Relaxed structures: I41md NbP(001) on I41/amd ZrSiO4(110)

8 cells of NbP(001) on 3 of ZrSiO4(110), with [110] along [1-10]; the film is strained by −0.9% and −4.7% in the plane and +2.7% along its normal. The learned potential PET-MAD placed the film on the substrate, for up to three pairs of terminations. DFT then relaxed up to 6 Å on each side of the interface, with the rest of the substrate held and the rest of the film rigid, and the same atoms of each slab alone.

The interface (40 Nb, 96 O, 40 P, 24 Si and 24 Zr atoms), relaxed in r2SCAN+rVV10:
224
Lattice="-7.8639 5.0422 0 -0.9175 -10.0844 0 0 0 46.08" pbc="T T F"
O -1.866 -6.146 6.743
O -4.182 -1.104 6.743
O -6.497 3.938 6.743
O -2.27 -8.991 6.757
O -4.586 -3.949 6.757
O -6.901 1.093 6.757
Si -2.075 -7.565 7.545
Si -4.39 -2.522 7.545
Si -6.706 2.52 7.545
Zr -6.01 -5.044 7.788
Zr -0.462 -5.044 7.788
Zr -2.777 -0.002 7.788
O -3.428 -7.848 8.488
O -0.733 -7.268 8.502
O -5.744 -2.806 8.488
O -3.048 -2.226 8.502
O -8.059 2.237 8.488
O -5.364 2.816 8.502
O -4.563 -5.456 9.197
O -7.46 -4.624 9.188
O -1.912 -4.624 9.188
O -6.878 -0.414 9.197
O -1.33 -0.414 9.197
O -4.227 0.418 9.188
Si -3.234 -5.042 10.045
Zr -7.165 -2.52 10.017
Zr -1.617 -2.52 10.017
Si -5.55 0.001 10.045
Si -0.001 0.001 10.045
Zr -3.932 2.522 10.017
O -1.053 -8.723 10.905
O -3.094 -6.405 10.9
O -3.369 -3.68 10.905
O -5.409 -1.363 10.9
O -5.684 1.362 10.905
O -7.724 3.679 10.9
O -5.868 -6.407 11.499
O -6.145 -3.678 11.497
O -0.597 -3.678 11.497
O -8.183 -1.365 11.499
O -2.635 -1.365 11.499
O -2.912 1.364 11.497
Zr -2.075 -7.563 12.365
Si -6.007 -5.042 12.365
Si -0.459 -5.042 12.365
Zr -4.391 -2.521 12.365
Si -2.774 0 12.365
Zr -6.706 2.521 12.365
O -7.311 -5.481 13.226
O -1.763 -5.481 13.226
O -4.703 -4.604 13.226
O -4.078 -0.438 13.226
O -7.018 0.438 13.226
O -1.47 0.438 13.226
O -3.545 -7.125 13.839
O -8.469 -2.959 13.839
O -2.921 -2.96 13.839
O -5.861 -2.083 13.839
O -0.312 -2.083 13.839
O -5.236 2.083 13.839
Zr -3.233 -5.042 14.7
Si -7.165 -2.521 14.7
Si -1.616 -2.521 14.7
Zr -5.548 0 14.7
Zr 0 0 14.7
Si -3.932 2.521 14.7
O -4.995 -6.195 15.562
O -7.019 -3.889 15.562
O -1.471 -3.889 15.562
O -7.311 -1.153 15.562
O -1.762 -1.153 15.562
O -3.786 1.153 15.562
O -1.929 -8.932 16.174
O -2.221 -6.195 16.174
O -4.245 -3.889 16.174
O -4.537 -1.153 16.174
O -6.56 1.153 16.174
O -6.852 3.889 16.174
Si -2.075 -7.563 17.036
Zr -6.007 -5.042 17.036
Zr -0.459 -5.042 17.036
Si -4.391 -2.521 17.036
Zr -2.774 0 17.036
Si -6.706 2.521 17.036
O -3.38 -8.002 17.897
O -0.771 -7.125 17.897
O -5.695 -2.959 17.897
O -3.086 -2.083 17.897
O -8.01 2.083 17.897
O -5.402 2.959 17.897
O -4.537 -5.481 18.51
O -7.477 -4.604 18.51
O -1.929 -4.604 18.51
O -6.853 -0.438 18.51
O -1.304 -0.438 18.51
O -4.244 0.438 18.51
Si -3.233 -5.042 19.371
Zr -7.165 -2.521 19.371
Zr -1.616 -2.521 19.371
Si -5.548 0 19.371
Si 0 0 19.371
Zr -3.932 2.521 19.371
O -1.058 -8.713 20.227
O -3.065 -6.407 20.231
O -3.385 -3.674 20.235
O -5.405 -1.363 20.24
O -5.702 1.365 20.234
O -7.714 3.673 20.226
O -5.833 -6.41 20.838
O -0.6 -3.686 20.846
O -2.954 1.376 20.82
O -6.149 -3.678 20.862
O -8.146 -1.366 20.858
O -2.633 -1.359 20.852
Zr -2.049 -7.549 21.709
Si -5.975 -5.051 21.714
Zr -4.415 -2.525 21.732
Si -8.297 0.001 21.724
Si -2.802 0.02 21.691
Zr -6.7 2.527 21.696
O -1.504 0.524 22.522
O -7.271 -5.526 22.555
O -1.694 -5.513 22.617
O -4.708 -4.601 22.614
O -4.072 -0.43 22.596
O -7.032 0.472 22.617
O -3.546 -7.085 23.127
O -2.934 -2.983 23.144
O -0.345 -2.027 23.107
O -8.423 -3.001 23.222
O -5.259 2.13 23.23
O -5.853 -2.099 23.283
Zr -0.02 -0.005 23.907
Si -4.829 -7.507 24.006
Si -1.667 -2.407 23.976
Zr -5.554 0.019 24.047
Zr -3.153 -5.028 24.059
Si -7.126 -2.642 24.165
O -1.936 -0.984 24.692
O -1.371 -3.716 24.885
O -3.739 1.241 24.946
O -4.878 -6.163 24.983
O -6.949 -4.08 24.953
O -7.407 -1.327 25.088
Nb -2.985 -0.388 26.5
Nb -5.266 -4.278 26.584
Nb -1.333 -6.804 26.726
Nb -8.38 -4.839 26.737
Nb -6.875 2.062 26.692
Nb -4.447 -7.48 26.75
Nb -2.236 -3.7 26.787
Nb -6.047 -1.061 26.788
P -6.47 -6.2 27.648
P -4.107 -2.33 27.628
P -0.975 -1.679 27.581
P -2.531 -8.746 27.657
P -3.3 -5.592 27.735
P -7.208 -2.995 27.721
P -8.058 0.198 27.719
P -4.909 0.862 27.707
Nb -7.195 3.622 29.55
Nb -0.99 -8.35 29.607
Nb -4.924 -5.834 29.61
Nb -1.744 -5.208 29.631
Nb -5.656 -2.669 29.616
Nb -2.503 -2.044 29.576
Nb -6.437 0.48 29.62
Nb -3.249 1.107 29.608
P -2.958 -7.103 30.629
P -6.896 -4.581 30.611
P -3.703 -3.934 30.618
P -0.537 -3.285 30.613
P -7.636 -1.422 30.632
P -4.456 -0.777 30.621
P -1.289 -0.161 30.61
P -5.22 2.369 30.622
Nb -2.578 -8.664 32.545
Nb -6.509 -6.143 32.545
Nb -3.331 -5.513 32.545
Nb -7.263 -2.991 32.545
Nb -4.085 -2.361 32.545
Nb -0.906 -1.731 32.545
Nb -8.017 0.16 32.545
Nb -4.838 0.79 32.545
P -4.544 -7.405 33.545
P -1.366 -6.775 33.545
P -8.476 -4.884 33.545
P -5.297 -4.254 33.545
P -2.119 -3.623 33.545
P -6.051 -1.102 33.545
P -2.873 -0.472 33.545
P -6.805 2.049 33.545
Nb -2.952 -7.09 35.453
Nb -6.884 -4.569 35.453
Nb -3.706 -3.939 35.453
Nb -0.527 -3.308 35.453
Nb -7.638 -1.417 35.453
Nb -4.459 -0.787 35.453
Nb -1.281 -0.157 35.453
Nb -5.213 2.364 35.453
P -0.985 -8.35 36.473
P -4.917 -5.829 36.473
P -1.739 -5.199 36.473
P -5.671 -2.677 36.473
P -2.492 -2.047 36.473
P -6.424 0.474 36.473
P -3.246 1.104 36.473
P -7.178 3.625 36.473
Nb -4.538 -7.407 38.417
Nb -1.359 -6.777 38.417
Nb -8.47 -4.886 38.417
Nb -5.291 -4.256 38.417
Nb -2.113 -3.626 38.417
Nb -6.045 -1.105 38.417
Nb -2.867 -0.474 38.417
Nb -6.799 2.047 38.417
P -2.573 -8.666 39.388
P -6.505 -6.145 39.388
P -3.327 -5.515 39.388
P -7.259 -2.994 39.388
P -4.08 -2.364 39.388
P -0.902 -1.733 39.388
P -8.012 0.157 39.388
P -4.834 0.788 39.388

The strained slab of I41md NbP(001) alone (40 Nb and 40 P atoms), relaxed in r2SCAN+rVV10:
80
Lattice="-7.8639 5.0422 0 -0.9175 -10.0844 0 0 0 25.6" pbc="T T F"
Nb -4.499 -7.352 6.447
Nb -1.321 -6.722 6.447
Nb -8.431 -4.831 6.447
Nb -5.253 -4.201 6.447
Nb -2.074 -3.571 6.447
Nb -6.006 -1.05 6.447
Nb -2.828 -0.419 6.447
Nb -6.76 2.102 6.447
P -2.533 -8.613 7.363
P -6.465 -6.092 7.363
P -3.287 -5.462 7.363
P -7.219 -2.94 7.363
P -4.04 -2.31 7.363
P -0.862 -1.68 7.363
P -7.972 0.211 7.363
P -4.794 0.841 7.363
Nb -0.944 -8.297 9.284
Nb -4.876 -5.776 9.284
Nb -1.697 -5.146 9.284
Nb -5.629 -2.625 9.284
Nb -2.451 -1.995 9.284
Nb -6.383 0.526 9.284
Nb -3.205 1.157 9.284
Nb -7.136 3.678 9.284
P -2.91 -7.037 10.302
P -6.842 -4.516 10.302
P -3.663 -3.885 10.302
P -0.485 -3.255 10.302
P -7.595 -1.364 10.302
P -4.417 -0.734 10.302
P -1.239 -0.104 10.302
P -5.17 2.417 10.302
Nb -2.532 -8.612 12.221
Nb -6.464 -6.091 12.221
Nb -3.286 -5.461 12.221
Nb -7.218 -2.94 12.221
Nb -4.039 -2.31 12.221
Nb -0.861 -1.679 12.221
Nb -7.971 0.212 12.221
Nb -4.793 0.842 12.221
P -4.499 -7.354 13.22
P -1.32 -6.723 13.22
P -8.431 -4.832 13.22
P -5.252 -4.202 13.22
P -2.074 -3.572 13.22
P -6.006 -1.051 13.22
P -2.827 -0.42 13.22
P -6.76 2.101 13.22
Nb -2.907 -7.038 15.128
Nb -6.839 -4.517 15.128
Nb -3.66 -3.887 15.128
Nb -0.482 -3.257 15.128
Nb -7.592 -1.366 15.128
Nb -4.414 -0.736 15.128
Nb -1.236 -0.105 15.128
Nb -5.168 2.416 15.128
P -0.94 -8.298 16.148
P -4.872 -5.777 16.148
P -1.693 -5.147 16.148
P -5.625 -2.626 16.148
P -2.447 -1.995 16.148
P -6.379 0.526 16.148
P -3.201 1.156 16.148
P -7.132 3.677 16.148
Nb -4.492 -7.356 18.092
Nb -1.314 -6.725 18.092
Nb -8.424 -4.835 18.092
Nb -5.246 -4.204 18.092
Nb -2.068 -3.574 18.092
Nb -6 -1.053 18.092
Nb -2.821 -0.423 18.092
Nb -6.753 2.099 18.092
P -2.528 -8.615 19.063
P -6.46 -6.094 19.063
P -3.282 -5.463 19.063
P -7.213 -2.942 19.063
P -4.035 -2.312 19.063
P -0.857 -1.682 19.063
P -7.967 0.209 19.063
P -4.789 0.839 19.063
